Relaxed structures: I4122 CdAs2(100) on Fm-3m CaO(100)

3 cells of CdAs2(100) on 10 of CaO(100), with [011] along [010]; the film is strained by +3.5% and −1.6% in the plane and −1.4% along its normal. The learned potential PET-MAD placed the film on the substrate, for up to three pairs of terminations. DFT then relaxed up to 6 Å on each side of the interface, with the rest of the substrate held and the rest of the film rigid, and the same atoms of each slab alone.

The interface (72 As, 80 Ca, 36 Cd and 80 O atoms), relaxed in r2SCAN+rVV10:
268
Lattice="-6.7783 6.7783 0 -10.1675 -6.7783 0 0 0 56" pbc="T T F"
Ca -8.472 -5.087 6.801
O -10.168 -3.392 6.832
O -6.779 -3.392 6.832
Ca -11.861 -1.698 6.801
Ca -8.472 -1.698 6.801
Ca -5.083 -1.698 6.801
O -13.557 -0.003 6.832
O -10.168 -0.003 6.832
O -6.779 -0.003 6.832
O -3.39 -0.003 6.832
Ca -11.861 1.692 6.801
Ca -8.472 1.692 6.801
Ca -5.083 1.692 6.801
Ca -1.694 1.692 6.801
O -10.168 3.386 6.832
O -6.779 3.386 6.832
O -3.39 3.386 6.832
Ca -8.472 5.081 6.801
Ca -5.083 5.081 6.801
O -6.779 6.775 6.832
O -8.474 -5.084 9.177
Ca -10.167 -3.39 9.166
Ca -6.778 -3.39 9.166
O -11.863 -1.695 9.177
O -8.474 -1.695 9.177
O -5.085 -1.695 9.177
Ca -13.556 -0.001 9.166
Ca -10.167 -0.001 9.166
Ca -6.778 -0.001 9.166
Ca -3.389 -0.001 9.166
O -11.863 1.694 9.177
O -8.474 1.694 9.177
O -5.085 1.694 9.177
O -1.695 1.694 9.177
Ca -10.167 3.388 9.166
Ca -6.778 3.388 9.166
Ca -3.389 3.388 9.166
O -8.474 5.084 9.177
O -5.085 5.084 9.177
Ca -6.778 6.777 9.166
Ca -8.473 -5.084 11.558
O -10.168 -3.389 11.558
O -6.778 -3.389 11.558
Ca -11.862 -1.695 11.558
Ca -8.473 -1.695 11.558
Ca -5.084 -1.695 11.558
O -13.557 0 11.558
O -10.168 0 11.558
O -6.778 0 11.558
O -3.389 0 11.558
O 0 0 11.558
Ca -11.862 1.695 11.558
Ca -8.473 1.695 11.558
Ca -5.084 1.695 11.558
Ca -1.695 1.695 11.558
O -10.168 3.389 11.558
O -6.778 3.389 11.558
O -3.389 3.389 11.558
Ca -8.473 5.084 11.558
Ca -5.084 5.084 11.558
O -8.473 -5.084 13.955
Ca -10.168 -3.389 13.955
Ca -6.778 -3.389 13.955
O -11.862 -1.695 13.955
O -8.473 -1.695 13.955
O -5.084 -1.695 13.955
Ca -13.557 0 13.955
Ca -10.168 0 13.955
Ca -6.778 0 13.955
Ca -3.389 0 13.955
Ca 0 0 13.955
O -11.862 1.695 13.955
O -8.473 1.695 13.955
O -5.084 1.695 13.955
O -1.695 1.695 13.955
Ca -10.168 3.389 13.955
Ca -6.778 3.389 13.955
Ca -3.389 3.389 13.955
O -8.473 5.084 13.955
O -5.084 5.084 13.955
Ca -8.473 -5.084 16.351
O -10.168 -3.389 16.351
O -6.778 -3.389 16.351
Ca -11.862 -1.695 16.351
Ca -8.473 -1.695 16.351
Ca -5.084 -1.695 16.351
O -13.557 0 16.351
O -10.168 0 16.351
O -6.778 0 16.351
O -3.389 0 16.351
O 0 0 16.351
Ca -11.862 1.695 16.351
Ca -8.473 1.695 16.351
Ca -5.084 1.695 16.351
Ca -1.695 1.695 16.351
O -10.168 3.389 16.351
O -6.778 3.389 16.351
O -3.389 3.389 16.351
Ca -8.473 5.084 16.351
Ca -5.084 5.084 16.351
O -8.473 -5.084 18.748
Ca -10.168 -3.389 18.748
Ca -6.778 -3.389 18.748
O -11.862 -1.695 18.748
O -8.473 -1.695 18.748
O -5.084 -1.695 18.748
Ca -13.557 0 18.748
Ca -10.168 0 18.748
Ca -6.778 0 18.748
Ca -3.389 0 18.748
Ca 0 0 18.748
O -11.862 1.695 18.748
O -8.473 1.695 18.748
O -5.084 1.695 18.748
O -1.695 1.695 18.748
Ca -10.168 3.389 18.748
Ca -6.778 3.389 18.748
Ca -3.389 3.389 18.748
O -8.473 5.084 18.748
O -5.084 5.084 18.748
Ca -8.468 -5.091 21.128
O -10.152 -3.378 21.144
Ca -15.236 -1.694 21.121
Ca -11.873 -1.702 21.133
Ca -5.086 -1.686 21.14
O -16.936 0.002 21.107
O -13.552 0 21.134
O -3.41 -0.009 21.127
Ca -11.867 1.692 21.13
Ca -1.722 1.681 21.102
O -10.164 3.374 21.148
O -6.781 3.37 21.146
O -3.397 3.389 21.136
Ca -8.481 5.092 21.107
O -6.796 -3.371 21.162
Ca -8.478 -1.704 21.152
O -10.13 -0.003 21.177
O -6.817 -0.008 21.207
Ca -8.47 1.699 21.159
Ca -5.069 1.691 21.154
O -8.47 -5.1 23.444
O -15.24 -1.685 23.445
O -11.866 -1.702 23.416
Ca -0.015 -0.001 23.442
O -11.867 1.705 23.415
O -1.734 1.66 23.359
O -8.438 5.095 23.356
Ca -10.252 -3.489 23.483
Ca -6.751 -3.458 23.54
O -5.105 -1.692 23.45
Ca -13.573 -0.021 23.53
Ca -10.276 0.006 23.548
O -5.093 1.698 23.475
Ca -10.215 3.471 23.502
Ca -6.722 3.472 23.482
Ca -13.545 -3.397 23.553
Ca -6.689 0.003 23.569
Ca -3.353 -0.003 23.588
O -8.441 1.701 23.666
O -8.467 -1.769 23.783
Cd -8.518 2.198 25.851
Cd -8.976 -1.923 25.966
As -11.274 -4.24 26.357
As -9.306 4.656 26.382
As -10.433 0.164 26.559
Cd -9.977 -6.442 26.693
As -2.896 1.536 27.693
As -12.141 -0.813 27.933
As -10.976 3.763 27.895
As -7.448 5.04 27.91
As -9.504 -3.644 27.964
As -8.54 0.713 28.008
As -1.756 0.039 29.303
As -10.817 -2.195 29.475
As -9.728 2.323 29.464
Cd -13.224 -3.475 29.731
Cd -4.219 -1.13 29.764
Cd -12.131 1.104 29.79
Cd -9.544 -5.686 29.983
Cd -8.421 -1.172 30.004
Cd -7.351 3.301 30.078
As -6.81 -3.39 30.305
As -14.714 -1.158 30.296
As -5.676 1.128 30.3
As -8.53 -4.113 31.863
As -5.084 -2.672 31.863
As -12.992 -0.413 31.863
As -7.4 0.406 31.863
As -3.954 1.847 31.863
As -6.27 4.925 31.863
As -6.243 -1.132 33.371
As -14.151 1.127 33.371
As -5.113 3.386 33.371
Cd -12.862 -2.284 33.832
Cd -8.654 -2.243 33.836
Cd -16.562 0.017 33.836
Cd -3.824 -0.025 33.832
Cd -11.732 2.235 33.832
Cd -7.525 2.276 33.836
As -11.326 -4.524 34.246
As -10.196 -0.005 34.246
As -9.067 4.514 34.246
As -9.603 -3.802 35.808
As -11.919 -0.724 35.808
As -8.473 0.717 35.808
As -2.881 1.536 35.808
As -10.789 3.795 35.808
As -7.343 5.236 35.808
As -10.762 -2.262 37.316
As -1.724 -0.003 37.316
As -9.632 2.257 37.316
Cd -9.473 -5.673 37.777
Cd -13.173 -3.373 37.78
Cd -8.343 -1.154 37.777
Cd -4.136 -1.113 37.78
Cd -12.044 1.146 37.78
Cd -7.213 3.364 37.777
As -6.807 -3.394 38.191
As -14.715 -1.134 38.191
As -5.678 1.125 38.191
As -8.53 -4.113 39.752
As -5.084 -2.672 39.753
As -12.992 -0.413 39.753
As -7.4 0.406 39.752
As -3.954 1.847 39.753
As -6.27 4.925 39.752
As -6.243 -1.132 41.26
As -14.151 1.127 41.26
As -5.113 3.386 41.26
Cd -12.862 -2.284 41.721
Cd -8.654 -2.243 41.725
Cd -16.562 0.017 41.725
Cd -3.824 -0.025 41.721
Cd -11.732 2.235 41.721
Cd -7.525 2.276 41.725
As -11.326 -4.524 42.135
As -10.196 -0.005 42.135
As -9.067 4.514 42.135
As -9.603 -3.802 43.697
As -11.919 -0.724 43.697
As -8.473 0.717 43.697
As -2.881 1.536 43.697
As -10.789 3.795 43.697
As -7.343 5.236 43.697
As -10.762 -2.262 45.189
As -1.724 -0.002 45.189
As -9.633 2.257 45.189
Cd -13.248 -3.262 45.517
Cd -4.21 -1.003 45.517
Cd -12.118 1.256 45.517
Cd -9.511 -5.635 45.767
Cd -8.381 -1.116 45.767
Cd -7.251 3.403 45.767
As -6.906 -3.429 46.152
As -14.814 -1.169 46.152
As -5.776 1.09 46.152
As -5.107 -2.556 47.584
As -13.015 -0.296 47.584
As -3.977 1.963 47.584
As -8.63 -4.127 47.754
As -7.5 0.392 47.754
As -6.37 4.911 47.754
As -6.511 -1.316 49.185
As -14.419 0.943 49.185
As -5.382 3.203 49.185
Cd -13.382 -2.2 49.285
Cd -4.345 0.059 49.285
Cd -12.253 2.319 49.285

The strained slab of I4122 CdAs2(100) alone (72 As and 36 Cd atoms), relaxed in r2SCAN+rVV10:
108
Lattice="-6.7783 6.7783 0 -10.1675 -6.7783 0 0 0 38.4" pbc="T T F"
Cd -9.328 -1.987 7.713
Cd -0.29 0.272 7.713
Cd -8.199 2.532 7.713
As -11.582 -4.226 7.781
As -10.452 0.292 7.781
As -9.322 4.811 7.781
As -12.136 -0.76 9.229
As -3.098 1.499 9.228
As -11.006 3.759 9.229
As -9.748 -3.864 9.404
As -8.618 0.655 9.404
As -7.488 5.173 9.404
As -10.914 -2.196 10.829
As -1.876 0.063 10.829
As -9.784 2.322 10.829
Cd -13.33 -3.442 11.166
Cd -4.292 -1.182 11.166
Cd -12.2 1.077 11.166
Cd -9.661 -5.75 11.473
Cd -8.531 -1.231 11.473
Cd -7.401 3.288 11.473
As -6.882 -3.421 11.718
As -14.79 -1.162 11.718
As -5.752 1.098 11.718
As -8.604 -4.134 13.281
As -5.158 -2.694 13.281
As -13.066 -0.434 13.281
As -7.474 0.385 13.281
As -4.028 1.825 13.281
As -6.345 4.903 13.281
As -6.317 -1.154 14.789
As -14.226 1.105 14.789
As -5.188 3.365 14.789
Cd -12.936 -2.306 15.25
Cd -3.899 -0.046 15.25
Cd -11.807 2.213 15.25
Cd -8.729 -2.264 15.253
Cd -16.637 -0.005 15.253
Cd -7.599 2.255 15.253
As -11.401 -4.545 15.664
As -10.271 -0.026 15.664
As -9.141 4.493 15.664
As -9.677 -3.823 17.226
As -11.993 -0.745 17.226
As -8.547 0.696 17.226
As -2.956 1.514 17.226
As -10.864 3.774 17.226
As -7.418 5.214 17.226
As -10.836 -2.284 18.733
As -1.799 -0.024 18.733
As -9.707 2.235 18.733
Cd -9.547 -5.695 19.195
Cd -13.248 -3.394 19.198
Cd -8.418 -1.176 19.195
Cd -4.21 -1.135 19.198
Cd -12.118 1.125 19.198
Cd -7.288 3.343 19.195
As -6.882 -3.415 19.609
As -14.79 -1.156 19.609
As -5.752 1.103 19.609
As -8.604 -4.134 21.17
As -5.158 -2.694 21.17
As -13.066 -0.434 21.17
As -7.474 0.385 21.17
As -4.028 1.825 21.17
As -6.345 4.903 21.17
As -6.317 -1.154 22.678
As -14.226 1.105 22.678
As -5.188 3.365 22.678
Cd -12.936 -2.306 23.139
Cd -8.729 -2.264 23.142
Cd -16.637 -0.005 23.142
Cd -3.899 -0.046 23.139
Cd -11.807 2.213 23.139
Cd -7.599 2.255 23.142
As -11.401 -4.545 23.553
As -10.271 -0.026 23.553
As -9.141 4.493 23.553
As -9.677 -3.823 25.115
As -11.993 -0.745 25.115
As -8.547 0.696 25.115
As -2.956 1.514 25.115
As -10.864 3.774 25.115
As -7.418 5.214 25.115
As -10.837 -2.283 26.607
As -1.799 -0.024 26.607
As -9.707 2.236 26.607
Cd -13.322 -3.284 26.935
Cd -4.284 -1.025 26.935
Cd -12.192 1.235 26.935
Cd -9.585 -5.657 27.184
Cd -8.455 -1.138 27.184
Cd -7.326 3.381 27.184
As -6.98 -3.45 27.57
As -14.888 -1.191 27.57
As -5.851 1.068 27.57
As -5.181 -2.577 29.002
As -13.089 -0.318 29.002
As -4.051 1.942 29.002
As -8.704 -4.149 29.171
As -7.574 0.37 29.171
As -6.445 4.889 29.171
As -6.586 -1.338 30.603
As -14.494 0.922 30.603
As -5.456 3.181 30.603
Cd -13.457 -2.222 30.703
Cd -4.419 0.038 30.703
Cd -12.327 2.297 30.703
